Relaxed structures from a DFT study of a Si dangling bond (backed by two Si and one Ge, a centre of the Pb family) near the interface of SiO2 on Si0.75Ge0.25(001) strained to Si

They can include metastable forms and reference structures, such as a clean host or a free molecule. Learned potentials proposed many of the starting structures, and made any amorphous part.

A reaction's end (Ge20H7O69Si113, charge -1), relaxed in r2SCAN:
209
Lattice="10.8886 0 0 0 10.8886 0 0.5327 0.1803 30.2467" pbc="T T T"
O 8.328 2.715 0.242
O 2.817 8.2 0.151
Si 4.407 4.114 0.639
Si 1.662 7.102 0.598
Si 3.935 9.322 0.639
Si 1.288 1.278 0.71
Si 9.148 9.108 0.744
Si 7.251 1.572 0.763
Si 9.447 3.781 0.835
Si 7.458 7.382 0.755
Si 2.818 5.417 1.845
Si 5.586 8.205 1.94
Si 2.829 0.043 1.978
Si 8.328 5.529 1.964
Si 0.1 8.206 1.965
Si 5.686 2.773 2.057
Si 8.294 10.853 2.091
Si 0.048 2.606 2.174
Si 4.219 1.408 3.33
Si 1.503 4.072 3.313
Si 4.209 6.779 3.258
Si 1.471 9.557 3.347
Si 7.005 4.157 3.397
Si 9.704 6.81 3.376
Si 6.856 9.554 3.405
Si 9.615 1.28 3.518
Si 2.877 2.768 4.71
Ge 5.539 5.454 4.745
Si 2.875 8.175 4.652
Si 8.302 8.192 4.71
Si 8.316 2.761 4.778
Ge 0.146 5.415 4.758
Ge 0.128 10.827 4.844
Ge 5.516 10.914 4.789
Ge 1.542 6.838 6.129
Ge 6.949 6.847 6.147
Si 4.16 9.504 6.138
Ge 1.522 1.407 6.152
Ge 6.937 1.415 6.175
Si 4.192 4.086 6.156
Si 9.667 4.065 6.177
Si 9.614 9.483 6.193
Si 5.551 2.762 7.544
Si 8.308 5.433 7.52
Si 2.874 5.455 7.546
Si 5.547 8.2 7.531
Si 11.012 8.161 7.531
Si 2.852 10.882 7.524
Si 8.298 10.894 7.55
Si 11.016 2.736 7.563
Si 4.195 1.382 8.87
Si 9.639 1.379 8.925
Si 1.518 4.077 8.901
Si 6.951 4.083 8.894
Si 4.21 6.84 8.918
Si 9.662 6.793 8.877
Si 1.489 9.528 8.88
Si 6.921 9.542 8.898
Si 8.306 8.166 10.213
Si 2.889 2.737 10.267
Si 8.293 2.753 10.301
Ge 5.576 5.433 10.289
Ge 11.01 5.419 10.28
Si 2.857 8.222 10.277
Ge 5.534 10.918 10.28
Ge 11.013 10.873 10.293
Si 9.608 9.484 11.631
Ge 1.533 1.391 11.692
Ge 6.882 1.425 11.732
Si 4.207 4.077 11.692
Si 9.66 4.065 11.702
Ge 1.528 6.815 11.674
Ge 6.983 6.833 11.683
Si 4.171 9.586 11.702
Si 10.945 8.125 13.005
Si 5.568 8.229 12.991
Si 8.252 10.828 12.985
Si 11.092 2.791 13.06
Si 2.861 5.397 13.064
Si 8.345 5.441 13.089
Si 5.494 2.782 13.187
Si 2.862 10.93 13.162
Si 9.66 1.308 14.213
Si 4.263 6.851 14.322
Si 1.437 9.436 14.332
Si 6.941 9.481 14.415
Si 1.732 3.914 14.472
Si 6.976 4.128 14.475
Si 9.693 6.783 14.493
Si 4.174 1.416 14.635
Si 8.387 2.646 15.646
Si 10.928 10.784 15.595
Ge 0.294 5.359 15.714
Si 2.834 8.122 15.676
Ge 5.742 5.702 15.813
Si 8.318 8.183 15.816
Ge 5.639 10.867 15.863
O 1.083 0.923 16.343
Si 3.509 2.495 16.68
Si 10.06 3.668 16.907
Si 7.316 1.175 17.114
Si 1.832 6.532 17.088
Si 4.01 9.565 17.054
Si 9.432 9.774 17.09
Si 4.282 4.589 17.211
Si 0.726 2.045 17.463
Ge 6.962 7.12 17.497
H 4.362 1.613 17.557
O 2.202 2.635 17.723
O 3.039 5.574 17.651
O 8.376 10.917 17.651
H 3.051 10.462 17.757
H 9.602 4.083 18.241
O 6.836 2.108 18.375
O 1.123 7.214 18.395
O 10.021 8.992 18.418
O 5.207 4.304 18.544
Si 5.372 8.54 18.601
O 11.001 1.222 18.733
Si 10.674 7.696 19.147
Si 6.425 3.455 19.17
O 9.631 6.45 19.231
O 7.708 4.441 19.338
Si 8.062 6.034 19.423
O 5.942 9.838 19.472
O 4.759 7.524 19.754
Si 10.86 1.264 20.33
O 5.917 3.008 20.626
O 11.106 8.167 20.639
O 9.291 1.22 20.779
O 0.676 2.618 20.834
O 0.676 10.818 20.948
O 7.765 6.414 21
Si 5.63 10.388 20.966
O 4.622 0.758 21.051
O 3.285 2.99 21.183
Si 4.557 7.653 21.354
Si 4.723 2.324 21.453
O 1.589 4.965 21.602
Si 10.94 9.464 21.583
O 7.019 10.881 21.614
Si 1.798 3.345 21.728
O 3.028 7.268 21.711
O 4.933 9.172 21.793
O 9.351 9.706 21.828
Si 8.578 0.241 21.861
O 5.498 6.643 22.191
Si 7.01 6.13 22.407
Si 2.308 6.077 22.528
O 6.999 4.561 22.849
O 5.179 2.549 22.999
O 0.778 9.197 22.998
O 1.55 2.8 23.232
O 8.746 0.91 23.318
O 3.441 5.255 23.345
O 1.298 6.702 23.62
O 7.657 6.978 23.631
Si 6.199 3.516 23.808
H 2.017 3.201 23.972
Si 0.642 8.079 24.151
O 9.99 7.781 24.458
Si 8.072 1.208 24.742
O 7.201 2.569 24.654
O 5.346 4.391 24.875
Si 3.913 5.127 24.871
Si 8.568 7.241 24.938
O 7.15 10.819 25.173
O 2.757 4.197 25.539
O 1.343 8.603 25.495
O 4.025 6.58 25.557
O 8.742 5.838 25.749
O 9.288 1.448 25.781
O 7.949 8.382 25.92
O 5.423 8.832 25.959
H 2.804 10.594 26.054
Si 6.865 9.564 26.166
O 0.745 2.698 26.378
Si 2.119 9.438 26.64
Si 4.52 7.667 26.652
Si 2.023 3.576 26.836
Si 10.145 2.253 26.881
O 9.357 3.635 27.224
Si 8.965 5.213 27.226
O 3.223 8.411 27.279
O 3.096 2.631 27.586
O 5.272 4.164 27.646
O 1.065 9.973 27.749
O 6.911 10.185 27.668
O 1.607 4.806 27.79
O 5.373 6.843 27.766
O 10.167 6.056 27.944
O 5.357 1.457 27.964
O 7.585 5.381 28.04
O 10.351 1.217 28.117
Si 4.554 2.831 28.251
Si 6.004 5.456 28.326
Si 6.142 0.251 28.726
Si 0.575 5.548 28.786
Si 11.022 10.784 28.795
O 9.914 9.767 29.41
O 1.386 6.746 29.505
O 5.089 10.22 29.544
H 7.708 7.33 29.566
O 7.213 0.962 29.696
O 4.42 3.126 29.839
O 10.922 4.463 29.844
O 5.763 5.37 29.932
H 2.345 2.415 29.98
O 0.988 0.342 30.086

A reaction's end (Ge20H7O69Si113, charge -1), relaxed in r2SCAN:
209
Lattice="10.8886 0 0 0 10.8886 0 0.5327 0.1803 30.2467" pbc="T T T"
O 2.817 8.203 0.143
O 8.329 2.717 0.241
Si 4.414 4.123 0.632
Si 1.659 7.108 0.59
Si 3.939 9.324 0.625
Si 1.29 1.29 0.708
Si 9.15 9.116 0.739
Si 7.251 1.574 0.76
Si 9.445 3.786 0.829
Si 7.46 7.387 0.752
Si 2.816 5.42 1.838
Si 5.585 8.209 1.935
Si 2.83 0.045 1.967
Si 8.326 5.532 1.961
Si 0.1 8.211 1.961
Si 5.688 2.779 2.053
Si 8.293 10.857 2.09
Si 0.047 2.613 2.172
Si 4.218 1.41 3.323
Si 1.504 4.076 3.312
Si 4.207 6.781 3.253
Si 1.474 9.56 3.341
Si 7.005 4.159 3.396
Si 9.704 6.813 3.372
Si 6.854 9.557 3.404
Si 9.614 1.284 3.516
Si 2.873 8.176 4.65
Si 2.877 2.766 4.708
Ge 5.536 5.453 4.742
Si 8.299 8.192 4.708
Si 8.313 2.761 4.778
Ge 0.143 5.416 4.757
Ge 0.126 10.827 4.838
Ge 5.511 10.916 4.788
Ge 1.52 1.402 6.15
Ge 1.54 6.839 6.128
Ge 6.946 6.846 6.145
Si 4.156 9.503 6.138
Ge 6.933 1.415 6.176
Si 4.192 4.083 6.155
Si 9.664 4.064 6.178
Si 9.611 9.482 6.19
Si 8.303 5.432 7.521
Si 2.871 5.451 7.542
Si 5.544 8.198 7.53
Si 11.006 8.157 7.531
Si 2.843 10.876 7.528
Si 8.293 10.89 7.548
Si 11.014 2.731 7.559
Si 5.548 2.76 7.55
Si 4.184 1.379 8.869
Si 9.637 1.373 8.921
Si 1.514 4.073 8.895
Si 6.948 4.088 8.903
Si 4.205 6.834 8.915
Si 9.653 6.793 8.881
Si 1.477 9.52 8.89
Si 6.916 9.539 8.898
Si 8.298 8.163 10.221
Si 2.88 2.736 10.267
Si 8.293 2.746 10.298
Ge 5.572 5.44 10.3
Ge 11.004 5.408 10.276
Si 2.851 8.208 10.28
Ge 5.518 10.909 10.275
Ge 10.993 10.862 10.303
Ge 1.539 1.369 11.687
Ge 6.878 1.419 11.711
Si 4.209 4.063 11.694
Si 9.653 4.065 11.706
Ge 1.509 6.805 11.678
Ge 6.975 6.84 11.702
Si 9.59 9.476 11.653
Si 4.164 9.568 11.701
Si 11.037 2.716 13.048
Si 10.943 8.123 13.023
Si 5.559 8.236 13.017
Si 8.197 10.811 12.99
Si 2.914 5.444 13.061
Si 8.334 5.435 13.098
Si 5.512 2.773 13.175
Si 2.857 10.906 13.159
Si 9.6 1.269 14.23
Si 1.555 4.071 14.393
Si 4.262 6.886 14.383
Si 1.452 9.409 14.353
Si 6.966 4.132 14.491
Si 9.646 6.808 14.499
Si 6.854 9.544 14.468
Si 4.187 1.399 14.608
Si 10.902 10.75 15.581
Si 8.349 2.628 15.667
Ge 11.097 5.425 15.811
Ge 5.783 5.748 15.842
Si 2.896 8.214 15.757
Si 8.262 8.219 15.811
Si 3.011 2.993 15.945
Ge 5.485 10.838 16.003
O 1.015 0.973 16.252
Si 10.015 3.648 16.95
Si 7.26 1.149 17.129
Si 4.215 4.618 17.084
Si 1.838 6.609 17.098
Si 9.414 9.767 17.093
Si 3.669 9.806 17.271
Si 0.746 2.054 17.424
O 2.228 2.724 17.421
Ge 6.888 7.234 17.516
O 3.029 5.617 17.642
O 8.363 10.918 17.637
H 9.547 4.034 18.291
O 6.84 2.058 18.424
O 5.022 4.028 18.375
O 1.099 7.219 18.419
O 9.992 8.991 18.426
Si 5.204 8.641 18.543
O 11.181 1.231 18.746
H 4.158 1.18 18.751
H 3.9 1.875 18.756
Si 6.319 3.42 19.116
Si 10.633 7.684 19.15
O 7.525 4.509 19.214
O 9.585 6.436 19.172
Si 7.996 6.07 19.376
O 5.885 9.871 19.457
O 4.706 7.557 19.714
Si 10.923 1.231 20.332
O 5.844 3.058 20.608
O 9.336 1.166 20.714
O 11.047 8.132 20.654
O 0.672 2.592 20.898
O 0.714 10.775 20.95
O 7.787 6.39 20.981
Si 5.64 10.372 20.975
O 4.653 0.745 21.176
O 3.264 2.95 21.265
Si 4.554 7.643 21.319
Si 4.724 2.324 21.5
O 1.591 4.952 21.626
Si 10.958 9.437 21.6
O 7.06 10.844 21.568
O 3.03 7.258 21.715
Si 8.604 0.243 21.836
Si 1.783 3.333 21.792
O 4.968 9.14 21.799
O 9.386 9.717 21.898
O 5.498 6.601 22.12
Si 7.015 6.128 22.38
Si 2.326 6.065 22.539
O 7.037 4.568 22.855
O 5.218 2.578 23.028
O 0.821 9.158 23
O 8.726 0.988 23.264
O 1.51 2.827 23.304
O 3.467 5.244 23.346
O 7.634 7 23.608
O 1.329 6.675 23.654
Si 6.236 3.544 23.831
H 1.995 3.228 24.032
Si 0.652 8.05 24.158
O 9.992 7.749 24.421
Si 8.095 1.234 24.718
O 7.227 2.6 24.693
O 5.383 4.432 24.89
Si 3.938 5.143 24.874
Si 8.56 7.242 24.909
O 7.185 10.833 25.149
O 4.033 6.606 25.544
O 1.313 8.58 25.522
O 2.79 4.211 25.557
O 9.335 1.448 25.739
O 8.719 5.842 25.73
O 7.967 8.396 25.895
O 5.443 8.852 25.948
H 2.778 10.589 26.011
Si 6.888 9.582 26.143
O 0.764 2.716 26.379
Si 4.536 7.687 26.639
Si 2.114 9.437 26.632
Si 2.043 3.588 26.843
Si 10.16 2.258 26.857
O 9.355 3.633 27.194
Si 8.963 5.212 27.201
O 3.241 8.432 27.269
O 3.105 2.631 27.593
O 5.278 4.169 27.645
O 6.932 10.202 27.648
O 1.627 4.812 27.804
O 5.386 6.852 27.751
O 1.08 9.982 27.756
O 10.175 6.05 27.912
O 5.368 1.461 27.961
O 7.594 5.38 28.038
O 10.353 1.221 28.096
Si 4.566 2.834 28.25
Si 6.012 5.464 28.317
Si 6.154 0.251 28.715
Si 0.573 5.554 28.775
Si 11.024 10.795 28.787
O 9.918 9.777 29.407
O 1.372 6.759 29.501
O 5.103 10.212 29.529
H 7.711 7.334 29.562
O 7.218 0.959 29.696
O 4.433 3.127 29.838
O 10.912 4.475 29.836
O 5.764 5.382 29.924
H 2.353 2.432 29.986
O 0.98 0.364 30.082

A reaction's end (Ge20H7O69Si113, charge -1), relaxed in r2SCAN:
209
Lattice="10.8886 0 0 0 10.8886 0 0.5327 0.1803 30.2467" pbc="T T T"
O 2.82 8.198 0.147
O 8.332 2.71 0.245
Si 4.408 4.118 0.637
Si 1.662 7.103 0.594
Si 3.942 9.32 0.627
Si 1.289 1.284 0.711
Si 9.152 9.108 0.747
Si 7.254 1.567 0.761
Si 9.447 3.781 0.836
Si 7.461 7.381 0.76
Si 2.818 5.417 1.846
Si 5.588 8.206 1.941
Si 2.833 0.041 1.969
Si 8.329 5.526 1.968
Si 0.104 8.206 1.967
Si 5.689 2.773 2.053
Si 8.296 10.853 2.093
Si 0.052 2.61 2.177
Si 4.223 1.405 3.326
Si 1.508 4.072 3.32
Si 4.212 6.777 3.259
Si 1.479 9.555 3.345
Si 7.008 4.152 3.399
Si 9.709 6.808 3.377
Si 6.86 9.553 3.409
Si 9.619 1.279 3.52
Si 2.885 2.762 4.712
Ge 5.543 5.449 4.746
Si 2.88 8.174 4.656
Si 8.306 8.189 4.712
Si 8.32 2.758 4.783
Ge 0.15 5.413 4.763
Ge 0.133 10.824 4.843
Ge 5.518 10.914 4.791
Ge 1.548 6.836 6.134
Ge 6.955 6.842 6.149
Si 4.165 9.501 6.143
Ge 1.529 1.398 6.154
Ge 6.941 1.412 6.181
Si 4.2 4.08 6.16
Si 9.672 4.061 6.183
Si 9.62 9.479 6.194
Si 2.881 5.449 7.547
Si 8.314 5.431 7.527
Si 5.555 8.196 7.535
Si 11.015 8.156 7.537
Si 2.855 10.874 7.534
Si 0.137 2.729 7.564
Si 5.558 2.759 7.555
Si 8.304 10.888 7.552
Si 4.195 1.38 8.876
Si 9.651 1.371 8.924
Si 1.526 4.072 8.902
Si 6.959 4.086 8.907
Si 4.217 6.832 8.919
Si 9.664 6.792 8.888
Si 1.491 9.516 8.894
Si 6.929 9.537 8.904
Si 8.311 8.165 10.23
Si 2.895 2.74 10.278
Si 8.309 2.746 10.3
Ge 5.585 5.441 10.303
Ge 11.017 5.408 10.282
Si 2.863 8.204 10.286
Ge 5.531 10.909 10.279
Ge 11.011 10.864 10.304
Ge 1.552 1.371 11.695
Ge 6.896 1.418 11.71
Si 4.227 4.069 11.705
Si 9.666 4.065 11.711
Ge 1.525 6.798 11.688
Ge 6.987 6.839 11.708
Si 9.614 9.477 11.655
Si 4.177 9.566 11.702
Si 10.964 8.123 13.029
Si 5.569 8.234 13.02
Si 8.223 10.816 12.986
Si 11.051 2.72 13.056
Si 2.929 5.442 13.081
Si 8.348 5.435 13.104
Si 5.538 2.777 13.177
Si 2.873 10.906 13.16
Si 9.611 1.28 14.239
Si 1.572 4.061 14.415
Si 4.267 6.9 14.403
Si 1.469 9.413 14.361
Si 6.884 9.54 14.45
Si 6.987 4.134 14.506
Si 9.666 6.807 14.501
Si 4.214 1.4 14.596
Si 10.911 10.754 15.579
Si 8.383 2.645 15.695
Ge 11.123 5.439 15.82
Ge 5.786 5.745 15.848
Si 2.918 8.247 15.789
Si 8.275 8.214 15.805
Si 3.032 2.965 15.958
Ge 5.533 10.846 15.972
O 1.026 0.961 16.268
Si 10.068 3.654 16.972
Si 7.28 1.151 17.13
Si 4.212 4.608 17.08
Si 1.856 6.627 17.117
Si 9.422 9.765 17.082
Si 3.729 9.87 17.266
Si 0.79 2.042 17.446
O 2.3 2.652 17.455
Ge 6.898 7.231 17.507
O 3.036 5.614 17.649
O 8.379 10.917 17.639
H 9.604 4.032 18.318
O 6.818 2.028 18.436
O 5.008 3.984 18.359
O 1.112 7.218 18.45
O 10.005 8.987 18.41
Si 5.24 8.657 18.536
O 11.179 1.232 18.763
Si 6.318 3.413 19.102
O 7.529 4.498 19.167
O 9.585 6.438 19.175
Si 10.632 7.687 19.155
Si 7.997 6.059 19.365
O 5.952 9.868 19.45
O 4.74 7.576 19.715
H 2.562 9.081 20.048
H 2.667 9.805 20.166
Si 10.878 1.28 20.342
O 5.838 3.095 20.602
O 9.287 1.227 20.707
O 11.016 8.163 20.66
O 0.635 2.649 20.884
Si 5.63 10.418 20.935
O 4.608 0.783 21.025
O 7.779 6.347 20.973
O 0.638 10.835 21.007
O 3.239 2.982 21.231
Si 4.574 7.684 21.319
Si 4.696 2.343 21.451
O 1.586 4.994 21.617
Si 10.888 9.468 21.602
O 7.002 10.958 21.583
O 3.053 7.281 21.713
Si 8.563 0.288 21.823
Si 1.764 3.373 21.772
O 4.973 9.192 21.784
O 9.303 9.736 21.839
O 5.513 6.654 22.14
Si 7.011 6.117 22.38
Si 2.335 6.096 22.533
O 6.989 4.557 22.852
O 5.186 2.544 22.99
O 0.734 9.189 23.01
O 8.743 0.981 23.271
O 1.498 2.855 23.28
O 3.465 5.256 23.339
O 1.346 6.718 23.645
O 7.665 6.97 23.603
Si 6.196 3.511 23.81
H 1.976 3.255 24.013
Si 0.641 8.072 24.165
O 10.002 7.724 24.473
Si 8.086 1.221 24.714
O 7.194 2.571 24.668
O 5.342 4.378 24.885
Si 3.92 5.13 24.87
Si 8.559 7.219 24.925
O 7.186 10.812 25.14
O 2.753 4.216 25.543
O 1.327 8.622 25.507
O 4.041 6.586 25.552
O 9.311 1.453 25.748
O 8.702 5.819 25.748
O 7.949 8.374 25.899
O 5.431 8.846 25.949
Si 6.88 9.569 26.142
H 2.807 10.602 26.055
O 0.752 2.706 26.386
Si 4.534 7.676 26.643
Si 2.125 9.445 26.643
Si 2.03 3.583 26.84
Si 10.148 2.249 26.868
O 9.349 3.623 27.219
Si 8.959 5.202 27.221
O 3.233 8.414 27.271
O 3.108 2.634 27.579
O 5.28 4.17 27.649
O 6.925 10.199 27.643
O 1.622 4.804 27.808
O 5.391 6.852 27.758
O 1.085 9.976 27.768
O 10.173 6.044 27.921
O 5.366 1.461 27.966
O 10.344 1.205 28.1
O 7.594 5.374 28.064
Si 4.563 2.835 28.249
Si 6.01 5.463 28.328
Si 6.153 0.248 28.714
Si 0.573 5.549 28.782
Si 11.021 10.785 28.795
O 9.918 9.763 29.412
O 1.375 6.753 29.506
O 5.104 10.208 29.531
H 7.712 7.33 29.57
O 7.221 0.953 29.694
O 4.423 3.129 29.837
O 10.915 4.47 29.844
O 5.754 5.383 29.934
H 2.349 2.419 29.98
O 0.97 0.359 30.093

A reaction's end (Ge20H7O69Si113, charge -1), relaxed in r2SCAN:
209
Lattice="10.8886 0 0 0 10.8886 0 0.5327 0.1803 30.2467" pbc="T T T"
O 2.821 8.214 0.143
O 8.333 2.725 0.236
Si 4.404 4.126 0.643
Si 1.665 7.12 0.598
Si 3.942 9.332 0.634
Si 1.295 1.291 0.709
Si 9.145 9.114 0.741
Si 7.257 1.581 0.76
Si 9.446 3.791 0.84
Si 7.458 7.392 0.76
Si 2.814 5.426 1.844
Si 5.583 8.215 1.94
Si 2.836 0.055 1.97
Si 8.325 5.535 1.966
Si 0.093 8.217 1.96
Si 5.687 2.782 2.051
Si 8.294 10.858 2.087
Si 0.051 2.614 2.171
Si 4.219 1.421 3.322
Si 1.504 4.079 3.312
Si 4.204 6.791 3.253
Si 1.465 9.57 3.331
Si 7.001 4.164 3.393
Si 9.702 6.82 3.371
Si 6.854 9.562 3.403
Si 9.61 1.29 3.513
Si 2.864 8.189 4.626
Si 2.878 2.772 4.7
Ge 0.136 5.417 4.749
Ge 5.527 5.454 4.736
Si 8.297 8.197 4.697
Ge 5.506 0.031 4.778
Si 8.309 2.769 4.766
Ge 0.118 10.829 4.832
Ge 1.52 1.404 6.142
Ge 6.942 6.849 6.136
Ge 1.534 6.855 6.113
Si 4.144 9.505 6.115
Ge 6.932 1.421 6.167
Si 4.187 4.085 6.153
Si 9.657 4.066 6.168
Si 9.604 9.483 6.182
Si 11.003 2.729 7.542
Si 5.542 2.763 7.543
Si 8.298 5.428 7.514
Si 2.858 5.46 7.522
Si 5.516 8.198 7.5
Si 10.993 8.159 7.52
Si 2.841 10.871 7.518
Si 8.283 10.886 7.534
Si 4.175 1.389 8.855
Si 9.633 1.369 8.901
Si 1.5 4.088 8.859
Si 6.947 4.082 8.896
Si 4.199 6.831 8.899
Si 9.637 6.796 8.87
Si 1.473 9.514 8.874
Si 6.881 9.537 8.862
Si 2.874 2.771 10.223
Si 8.254 8.167 10.178
Si 8.295 2.737 10.283
Ge 5.566 5.436 10.288
Ge 10.985 5.399 10.255
Si 2.84 8.19 10.261
Ge 5.508 10.906 10.256
Ge 10.988 10.858 10.286
Ge 1.533 1.404 11.641
Si 9.561 9.458 11.601
Ge 6.885 1.398 11.697
Si 4.216 4.056 11.687
Si 9.645 4.061 11.699
Ge 1.515 6.769 11.664
Ge 6.975 6.83 11.701
Si 4.161 9.546 11.667
Si 10.86 8.057 12.925
Si 11.034 2.721 13.039
Si 5.546 8.23 13.007
Si 8.227 10.807 12.981
Si 2.908 5.413 13.069
Si 8.326 5.415 13.111
Si 2.868 10.941 13.06
Si 5.531 2.77 13.154
Si 1.154 9.684 13.975
Si 9.569 1.327 14.238
Si 1.562 4.038 14.413
Si 4.292 6.837 14.38
Si 6.887 9.508 14.434
Si 4.196 1.385 14.541
Si 6.954 4.12 14.53
Si 9.663 6.772 14.514
H 1.895 8.664 15.129
Si 10.819 10.775 15.525
Si 8.354 2.655 15.707
Ge 11.138 5.406 15.848
Si 8.253 8.159 15.803
Si 3.029 2.909 15.924
Ge 5.733 5.702 15.886
Ge 5.604 10.91 15.914
Si 3.039 7.935 15.963
O 1.051 0.78 16.323
Si 10.095 3.588 16.96
Si 9.427 9.686 17.047
Si 4.214 4.485 17.123
Si 7.348 1.123 17.169
Si 4.029 9.617 17.166
Si 1.895 6.42 17.272
Si 0.804 1.944 17.422
O 2.324 2.525 17.42
Ge 6.928 7.144 17.515
O 8.407 10.844 17.643
O 2.994 5.34 17.837
H 3.024 10.492 17.83
O 5.093 3.82 18.32
H 9.692 3.937 18.338
O 10.089 8.911 18.344
O 6.916 1.927 18.528
O 1.155 7.1 18.554
Si 5.412 8.588 18.669
O 11.184 1.201 18.772
Si 6.392 3.333 19.129
O 7.586 4.436 19.169
O 9.592 6.402 19.204
Si 10.657 7.635 19.175
Si 8.014 6.001 19.381
O 6.05 9.836 19.555
O 4.787 7.559 19.804
Si 10.922 1.249 20.357
O 5.892 3.091 20.635
O 11.011 8.148 20.67
O 9.335 1.207 20.75
O 0.693 2.613 20.888
O 4.659 0.789 21.036
O 7.739 6.316 20.97
Si 5.675 10.421 21.021
O 0.695 10.787 20.982
O 3.285 2.991 21.222
Si 4.583 7.69 21.407
Si 4.734 2.349 21.474
O 1.607 4.981 21.625
Si 10.922 9.45 21.619
O 3.052 7.291 21.747
O 7.039 10.954 21.684
Si 1.806 3.36 21.777
O 4.952 9.214 21.841
Si 8.61 0.29 21.885
O 9.345 9.736 21.887
O 5.532 6.683 22.235
Si 7.03 6.114 22.416
Si 2.338 6.086 22.555
O 7.002 4.556 22.883
O 5.202 2.546 23.016
O 0.783 9.169 23.014
O 8.8 1 23.318
O 1.555 2.832 23.282
O 3.479 5.256 23.35
O 7.738 6.973 23.595
O 1.336 6.695 23.661
Si 6.208 3.512 23.845
H 2 3.248 24.027
Si 0.674 8.071 24.189
O 10.032 7.763 24.519
O 7.208 2.569 24.693
Si 8.104 1.222 24.752
O 5.348 4.385 24.905
Si 3.925 5.136 24.889
Si 8.591 7.228 24.946
O 7.199 10.806 25.138
O 2.751 4.223 25.545
O 1.392 8.626 25.506
O 4.041 6.595 25.56
O 9.311 1.446 25.801
O 8.726 5.821 25.753
O 7.951 8.372 25.908
O 5.438 8.847 25.943
H 2.839 10.618 26.085
Si 6.884 9.57 26.151
O 0.756 2.713 26.384
Si 4.545 7.681 26.654
Si 2.154 9.458 26.665
Si 2.033 3.59 26.848
Si 10.163 2.259 26.9
O 9.364 3.634 27.235
Si 8.973 5.211 27.235
O 3.256 8.425 27.295
O 3.115 2.64 27.572
O 6.924 10.208 27.644
O 5.286 4.176 27.652
O 1.625 4.811 27.811
O 5.408 6.855 27.756
O 1.087 9.981 27.763
O 10.185 6.062 27.924
O 5.368 1.469 27.964
O 10.379 1.227 28.132
O 7.602 5.38 28.063
Si 4.567 2.842 28.254
Si 6.019 5.466 28.337
Si 6.155 0.259 28.721
Si 0.581 5.563 28.791
Si 11.036 10.786 28.81
O 9.918 9.771 29.403
O 1.389 6.768 29.499
O 5.106 10.22 29.533
H 7.704 7.342 29.57
O 7.227 0.969 29.688
O 4.416 3.139 29.838
O 10.915 4.487 29.848
O 5.758 5.386 29.937
H 2.328 2.417 29.954
O 0.992 0.335 30.107
